Relaxed crystal structures

LiNiCuSn (F-43m), relaxed in r2SCAN:
{"group": "F-43m", "cell": {"a": 6.04}, "sites": [["Cu", "4a", 0, 0, 0], ["Li", "4c", 0.25, 0.25, 0.25], ["Ni", "4b", 0.5, 0.5, 0.5], ["Sn", "4d", 0.75, 0.75, 0.75]]}

LiRuZnSn (F-43m), relaxed in r2SCAN:
{"group": "F-43m", "cell": {"a": 6.231}, "sites": [["Zn", "4a", 0, 0, 0], ["Li", "4c", 0.25, 0.25, 0.25], ["Sn", "4b", 0.5, 0.5, 0.5], ["Ru", "4d", 0.75, 0.75, 0.75]]}

LiCoCuSi (F-43m), relaxed in r2SCAN:
{"group": "F-43m", "cell": {"a": 5.599}, "sites": [["Cu", "4a", 0, 0, 0], ["Li", "4c", 0.25, 0.25, 0.25], ["Co", "4b", 0.5, 0.5, 0.5], ["Si", "4d", 0.75, 0.75, 0.75]]}

LiCuAuSi (F-43m), relaxed in r2SCAN:
{"group": "F-43m", "cell": {"a": 5.973}, "sites": [["Cu", "4a", 0, 0, 0], ["Li", "4c", 0.25, 0.25, 0.25], ["Au", "4b", 0.5, 0.5, 0.5], ["Si", "4d", 0.75, 0.75, 0.75]]}

Li2NiGe (R-3m), relaxed in r2SCAN:
{"group": "R-3m", "cell": {"a": 4.113, "c": 20.415}, "sites": [["Li", "3a", 0, 0, 0], ["Li", "3b", 0, 0, 0.5], ["Li", "6c", 0, 0, 0.1209], ["Ge", "6c", 0, 0, 0.2595], ["Ni", "6c", 0, 0, 0.3753]]}

Li2NiGe (P63/mmc), relaxed in r2SCAN:
{"group": "P6_3/mmc", "cell": {"a": 3.998, "c": 8.507}, "sites": [["Ni", "2b", 0, 0, 0.25], ["Ge", "2c", "1/3", "2/3", 0.25], ["Li", "4f", "1/3", "2/3", 0.5856]]}
